Relaxed structures: MgLa2N2

Superlattices of MgLa2N2 and MgLa2C2 were built with (110) interfaces. Each has n planes of N and then n of C, and n was varied. Indices refer to the conventional cell of the ordered crystal (I4/mmm). Each stands free: its atoms and lattice relaxed, so the two kinds of layer share one in-plane lattice. The two pure crystals are given unstrained, in the same structure.

MgLa2N2 (I4/mmm), relaxed in PBEsol (VASP):
{"group": "I4/mmm", "cell": {"a": 3.735, "c": 13.52}, "sites": [["La", "4e", 0, 0, 0.3406], ["Mg", "2a", 0, 0, 0], ["N", "4e", 0, 0, 0.1622]]}

MgLa2CN (Cmmm), 1 + 1 superlattice, relaxed in PBEsol (VASP):
{"group": "Cmmm", "cell": {"a": 5.405, "b": 13.416, "c": 5.417}, "sites": [["C", "4i", 0, 0.1636, 0], ["La", "4i", 0, 0.3451, 0], ["La", "4j", 0, 0.1627, 0.5], ["Mg", "2a", 0, 0, 0], ["Mg", "2c", 0, 0.5, 0.5], ["N", "4j", 0, 0.3409, 0.5]]}

MgLa2CN (Cmme), 2 + 2 superlattice, relaxed in PBEsol (VASP):
{"group": "Cmme", "cell": {"a": 5.389, "b": 13.408, "c": 10.904}, "sites": [["C", "8m", 0, 0.0883, 0.8674], ["La", "8m", 0, 0.0886, 0.6237], ["La", "8m", 0, 0.094, 0.126], ["Mg", "4g", 0, 0.25, 0.3781], ["Mg", "4g", 0, 0.25, 0.8657], ["N", "8m", 0, 0.0889, 0.379]]}
